Relaxed crystal structures

NiCr2O7 (C2), relaxed in r2SCAN+U:
{"group": "C2", "cell": {"a": 7.175, "b": 7.977, "c": 4.752, "beta": 103.38}, "sites": [["Ni", "2a", 0, 0.346, 0], ["Cr", "4c", 0.2005, -0.014, 0.4169], ["O", "2b", 0, 0.8899, 0.5], ["O", "4c", 0.3574, 0.0179, 0.7164], ["O", "4c", 0.2845, 0.8639, 0.2055], ["O", "4c", 0.136, 0.1632, 0.2623]]}

NiCrVO7 (P1), relaxed in r2SCAN+U:
{"group": "P1", "cell": {"a": 5.183, "b": 5.371, "c": 4.691, "alpha": 83.24, "beta": 100.37, "gamma": 83.88}, "sites": [["Ni", "1a", 0.346, 0.346, 0], ["Cr", "1a", 0.1895, 0.7755, 0.4097], ["V", "1a", 0.7741, 0.1876, 0.5812], ["O", "1a", 0.8914, 0.8806, 0.4944], ["O", "1a", 0.3919, 0.6566, 0.7089], ["O", "1a", 0.6444, 0.3836, 0.261], ["O", "1a", 0.1438, 0.5627, 0.1861], ["O", "1a", 0.5543, 0.1524, 0.802], ["O", "1a", 0.305, 0.013, 0.2587], ["O", "1a", 0.0358, 0.3108, 0.7374]]}

NiCrVO6 (Cm), relaxed in r2SCAN+U:
{"group": "Cm", "cell": {"a": 9.615, "b": 3.446, "c": 6.807, "beta": 99.21}, "sites": [["Ni", "2a", 0, 0, 0], ["V", "2a", 0.2427, 0, 0.6822], ["Cr", "2a", 0.7446, 0, 0.3056], ["O", "2a", 0.0908, 0, 0.7601], ["O", "2a", 0.8928, 0, 0.2287], ["O", "2a", 0.3715, 0, 0.8797], ["O", "2a", 0.609, 0, 0.1096], ["O", "2a", 0.2076, 0, 0.377], ["O", "2a", 0.7724, 0, 0.5959]]}

LiNiCr(BO3)2 (R3), relaxed in r2SCAN+U:
{"group": "R3", "cell": {"a": 4.63, "c": 15.331}, "sites": [["Ni", "3a", 0, 0, 0], ["Cr", "3a", 0, 0, 0.5092], ["Li", "3a", 0, 0, 0.3592], ["B", "3a", 0, 0, 0.2339], ["B", "3a", 0, 0, 0.7554], ["O", "9b", 0.2916, 0.9949, 0.2469], ["O", "9b", 0.7085, 0.0137, 0.7542]]}

NiCr(BO3)2 (P1), relaxed in r2SCAN+U:
{"group": "P1", "cell": {"a": 4.613, "b": 4.656, "c": 5.627, "alpha": 91.41, "beta": 112.47, "gamma": 119.69}, "sites": [["Ni", "1a", 0, 0, 0], ["Cr", "1a", 0.6195, 0.82, 0.4465], ["B", "1a", 0.452, 0.2446, 0.6836], ["B", "1a", 0.8207, 0.4163, 0.2391], ["O", "1a", 0.1212, 0.4324, 0.2287], ["O", "1a", 0.1356, 0.1837, 0.6917], ["O", "1a", 0.5155, 0.9808, 0.6858], ["O", "1a", 0.5265, 0.111, 0.224], ["O", "1a", 0.7269, 0.561, 0.6971], ["O", "1a", 0.7999, 0.7035, 0.2342]]}
